Relaxed structures: P-3m1 PtSe2(0001) on Fm-3m Li2Te(110)

10 cells of PtSe2(0001) on 4 of Li2Te(110), with [1-100] along [001]; the film is strained by +0.4% and −1.7% in the plane and +1.2% along its normal. The learned potential PET-MAD placed the film on the substrate, for up to three pairs of terminations. DFT then relaxed up to 6 Å on each side of the interface, with the rest of the substrate held and the rest of the film rigid, and the same atoms of each slab alone.

The interface (64 Li, 30 Pt, 60 Se and 32 Te atoms), relaxed in r2SCAN+rVV10:
186
Lattice="0 6.484 0 -18.3396 0 0 0 0 46.08" pbc="T T F"
Te -16.039 3.242 6.991
Te -11.454 3.242 6.991
Te -6.869 3.242 6.991
Te -2.284 3.242 6.991
Li -18.331 1.809 7.164
Li -13.746 1.809 7.164
Li -9.161 1.809 7.164
Li -4.576 1.809 7.164
Li -18.333 4.674 7.166
Li -13.748 4.674 7.166
Li -9.163 4.674 7.166
Li -4.578 4.674 7.166
Te -18.337 0 9.252
Te -13.752 0 9.252
Te -9.167 0 9.252
Te -4.582 0 9.252
Li -16.046 1.647 9.27
Li -11.461 1.647 9.27
Li -6.876 1.647 9.27
Li -2.291 1.647 9.27
Li -16.046 4.837 9.265
Li -11.461 4.837 9.265
Li -6.877 4.837 9.265
Li -2.292 4.837 9.265
Li -13.755 1.621 11.559
Li -9.17 1.621 11.559
Li -4.585 1.621 11.559
Li 0 1.621 11.559
Te -16.047 3.242 11.559
Te -11.462 3.242 11.559
Te -6.877 3.242 11.559
Te -2.292 3.242 11.559
Li -13.755 4.863 11.559
Li -9.17 4.863 11.559
Li -4.585 4.863 11.559
Li 0 4.863 11.559
Te -13.755 0 13.852
Te -9.17 0 13.852
Te -4.585 0 13.852
Te 0 0 13.852
Li -16.047 1.621 13.852
Li -11.462 1.621 13.852
Li -6.877 1.621 13.852
Li -2.292 1.621 13.852
Li -16.047 4.863 13.852
Li -11.462 4.863 13.852
Li -6.877 4.863 13.852
Li -2.292 4.863 13.852
Li -13.755 1.621 16.144
Li -9.17 1.621 16.144
Li -4.585 1.621 16.144
Li 0 1.621 16.144
Te -16.047 3.242 16.144
Te -11.462 3.242 16.144
Te -6.877 3.242 16.144
Te -2.292 3.242 16.144
Li -13.755 4.863 16.144
Li -9.17 4.863 16.144
Li -4.585 4.863 16.144
Li 0 4.863 16.144
Te -13.755 0 18.437
Te -9.17 0 18.437
Te -4.585 0 18.437
Te 0 0 18.437
Li -16.047 1.621 18.437
Li -11.462 1.621 18.437
Li -6.877 1.621 18.437
Li -2.292 1.621 18.437
Li -16.047 4.863 18.437
Li -11.462 4.863 18.437
Li -6.877 4.863 18.437
Li -2.292 4.863 18.437
Li -13.746 1.635 20.69
Li -9.172 1.639 20.693
Li -4.589 1.637 20.692
Li -0.013 1.633 20.69
Li -13.751 4.841 20.684
Li -4.585 4.848 20.694
Li -0.009 4.838 20.681
Li -9.175 4.852 20.698
Te -16.048 3.246 20.764
Te -11.456 3.238 20.773
Te -6.882 3.238 20.761
Te -2.304 3.238 20.776
Te -9.164 0.014 22.898
Te -4.606 0.006 22.887
Li -16.047 1.446 22.851
Li -6.879 5.001 22.89
Te -13.745 6.471 22.859
Te -0.014 6.465 22.853
Li -11.45 1.506 22.997
Li -6.884 1.524 22.991
Li -2.319 1.491 22.976
Li -16.056 4.957 23.03
Li -11.485 4.983 22.954
Li -2.279 4.972 22.984
Se -7.005 1.462 25.737
Se -8.861 4.621 25.724
Se -5.165 4.625 25.737
Se -10.742 1.47 25.777
Se -3.28 1.478 25.803
Se -12.537 4.645 25.801
Se -1.498 4.655 25.827
Se -17.989 1.508 25.907
Se -14.402 1.5 25.885
Se -16.189 4.67 25.873
Pt -7.016 5.753 27.023
Pt -8.851 2.518 27.082
Pt -5.181 2.523 27.098
Pt -14.35 5.793 27.147
Pt -10.684 5.763 27.063
Pt -3.349 5.772 27.085
Pt -12.517 2.542 27.179
Pt -1.516 2.551 27.213
Pt -18.021 5.798 27.16
Pt -16.185 2.563 27.271
Se -8.835 0.337 28.372
Se -5.206 0.344 28.382
Se -12.485 0.366 28.431
Se -10.645 3.645 28.404
Se -7.022 3.631 28.351
Se -3.394 3.655 28.435
Se -16.18 0.383 28.483
Se -1.544 0.374 28.45
Se -18.043 3.687 28.54
Se -14.315 3.679 28.519
Se -18.02 1.516 31.187
Se -14.352 1.516 31.187
Se -10.684 1.516 31.187
Se -7.016 1.516 31.187
Se -3.348 1.516 31.187
Se -16.186 4.758 31.187
Se -12.518 4.758 31.187
Se -8.85 4.758 31.187
Se -5.182 4.758 31.187
Se -1.514 4.758 31.187
Pt -16.186 2.608 32.505
Pt -12.518 2.608 32.505
Pt -8.85 2.608 32.505
Pt -5.182 2.608 32.505
Pt -1.514 2.608 32.505
Pt -18.02 5.85 32.505
Pt -14.352 5.85 32.505
Pt -10.684 5.85 32.505
Pt -7.016 5.85 32.505
Pt -3.348 5.85 32.505
Se -16.186 0.459 33.824
Se -12.518 0.459 33.824
Se -8.85 0.459 33.824
Se -5.183 0.459 33.824
Se -1.515 0.459 33.824
Se -18.02 3.701 33.824
Se -14.352 3.701 33.824
Se -10.684 3.701 33.824
Se -7.016 3.701 33.824
Se -3.349 3.701 33.824
Se -18.016 1.584 36.54
Se -14.348 1.584 36.54
Se -10.68 1.584 36.54
Se -7.012 1.584 36.54
Se -3.344 1.584 36.54
Se -16.182 4.826 36.54
Se -12.514 4.826 36.54
Se -8.846 4.826 36.54
Se -5.178 4.826 36.54
Se -1.51 4.826 36.54
Pt -16.18 2.679 37.841
Pt -12.512 2.679 37.841
Pt -8.844 2.679 37.841
Pt -5.176 2.679 37.841
Pt -1.508 2.679 37.841
Pt -18.014 5.921 37.841
Pt -14.346 5.921 37.841
Pt -10.678 5.921 37.841
Pt -7.01 5.921 37.841
Pt -3.342 5.921 37.841
Se -16.18 0.532 39.161
Se -12.512 0.532 39.161
Se -8.844 0.532 39.161
Se -5.176 0.532 39.161
Se -1.508 0.532 39.161
Se -18.014 3.774 39.161
Se -14.346 3.774 39.161
Se -10.678 3.774 39.161
Se -7.01 3.774 39.161
Se -3.342 3.774 39.161

The strained slab of P-3m1 PtSe2(0001) alone (30 Pt and 60 Se atoms), relaxed in r2SCAN+rVV10:
90
Lattice="0 6.484 0 -18.3396 0 0 0 0 26.88" pbc="T T F"
Se -18.02 1.434 6.784
Se -14.352 1.435 6.784
Se -10.684 1.436 6.782
Se -7.017 1.435 6.783
Se -3.348 1.435 6.783
Se -16.187 4.677 6.783
Se -12.518 4.677 6.784
Se -8.85 4.677 6.782
Se -5.183 4.677 6.783
Se -1.515 4.677 6.784
Pt -16.187 2.529 8.105
Pt -12.518 2.529 8.106
Pt -8.851 2.53 8.105
Pt -5.183 2.529 8.105
Pt -1.514 2.53 8.105
Pt -18.021 5.772 8.105
Pt -14.352 5.771 8.106
Pt -10.684 5.772 8.106
Pt -7.017 5.771 8.105
Pt -3.349 5.772 8.105
Se -16.188 0.381 9.406
Se -12.518 0.381 9.407
Se -8.851 0.383 9.406
Se -5.184 0.381 9.406
Se -1.515 0.382 9.405
Se -18.02 3.624 9.406
Se -14.353 3.624 9.407
Se -10.685 3.624 9.406
Se -7.017 3.624 9.407
Se -3.349 3.623 9.406
Se -18.021 1.512 12.124
Se -14.353 1.512 12.124
Se -10.685 1.512 12.124
Se -7.017 1.512 12.124
Se -3.349 1.512 12.124
Se -16.187 4.754 12.124
Se -12.519 4.754 12.124
Se -8.851 4.754 12.124
Se -5.183 4.754 12.124
Se -1.515 4.754 12.124
Pt -16.187 2.605 13.443
Pt -12.519 2.605 13.443
Pt -8.851 2.605 13.443
Pt -5.183 2.605 13.443
Pt -1.515 2.605 13.443
Pt -18.021 5.847 13.443
Pt -14.353 5.847 13.443
Pt -10.685 5.847 13.443
Pt -7.017 5.847 13.443
Pt -3.349 5.847 13.443
Se -16.187 0.455 14.761
Se -12.519 0.455 14.761
Se -8.851 0.455 14.761
Se -5.183 0.455 14.761
Se -1.515 0.455 14.761
Se -18.021 3.697 14.761
Se -14.353 3.697 14.761
Se -10.685 3.697 14.761
Se -7.017 3.697 14.761
Se -3.349 3.697 14.761
Se -18.017 1.58 17.477
Se -14.349 1.58 17.477
Se -10.681 1.58 17.477
Se -7.013 1.58 17.477
Se -3.345 1.58 17.477
Se -16.183 4.822 17.477
Se -12.515 4.822 17.477
Se -8.847 4.822 17.477
Se -5.179 4.822 17.477
Se -1.511 4.822 17.477
Pt -16.181 2.675 18.778
Pt -12.513 2.675 18.778
Pt -8.845 2.675 18.778
Pt -5.177 2.675 18.778
Pt -1.509 2.675 18.778
Pt -18.015 5.917 18.778
Pt -14.347 5.917 18.778
Pt -10.679 5.917 18.778
Pt -7.011 5.917 18.778
Pt -3.343 5.917 18.778
Se -16.181 0.528 20.098
Se -12.513 0.528 20.098
Se -8.845 0.528 20.098
Se -5.177 0.528 20.098
Se -1.509 0.528 20.098
Se -18.015 3.77 20.098
Se -14.347 3.77 20.098
Se -10.679 3.77 20.098
Se -7.011 3.77 20.098
Se -3.343 3.77 20.098
